Relaxed structures: Fm-3m Ca(110) on Pm-3m Ba3SnO(110)

2 cells of Ca(110) on 1 of Ba3SnO(110), with [001] along [001]; the film is strained by −2.1% and −2.1% in the plane and +1.1% along its normal. The learned potential PET-MAD placed the film on the substrate, for up to three pairs of terminations. DFT then relaxed up to 6 Å on each side of the interface, with the rest of the substrate held and the rest of the film rigid, and the same atoms of each slab alone.

The interface (Ba9Ca12O3Sn3), relaxed in r2SCAN+rVV10:
27
Lattice="5.4378 0 0 0 7.6901 0 0 0 35.84" pbc="T T F"
Ba 2.715 6.254 6.553
Ba 5.433 3.695 7.902
O 2.717 4.202 7.999
Sn 5.436 7.58 8.218
Ba 2.719 1.771 9.769
Ba 2.719 5.558 10.185
Ba 0 0 11.893
O 2.719 0 11.893
Sn 0 3.845 11.893
Ba 2.72 5.618 13.674
Ba 2.717 1.789 14.002
O 2.714 3.982 15.553
Sn 5.434 7.534 15.712
Ba 5.437 3.594 15.788
Ba 2.713 5.921 17.271
Ca 5.428 0.878 18.931
Ca 5.428 4.735 19.905
Ca 2.708 2.761 21.384
Ca 2.707 6.679 21.544
Ca 5.426 0.898 23.336
Ca 5.425 4.71 23.578
Ca 2.706 2.807 25.468
Ca 2.706 6.652 25.468
Ca 5.424 0.88 27.414
Ca 5.424 4.725 27.414
Ca 2.706 2.801 29.353
Ca 2.706 6.646 29.353

The strained slab of Fm-3m Ca(110) alone (Ca12), relaxed in r2SCAN+rVV10:
12
Lattice="5.4378 0 0 0 7.6901 0 0 0 23.04" pbc="T T F"
Ca 5.423 0.904 6.559
Ca 5.423 4.749 6.557
Ca 2.704 2.826 8.545
Ca 2.704 6.671 8.545
Ca 5.423 0.902 10.491
Ca 5.423 4.747 10.49
Ca 2.703 2.821 12.506
Ca 2.703 6.667 12.506
Ca 5.421 0.895 14.452
Ca 5.421 4.74 14.452
Ca 2.703 2.816 16.391
Ca 2.703 6.661 16.391
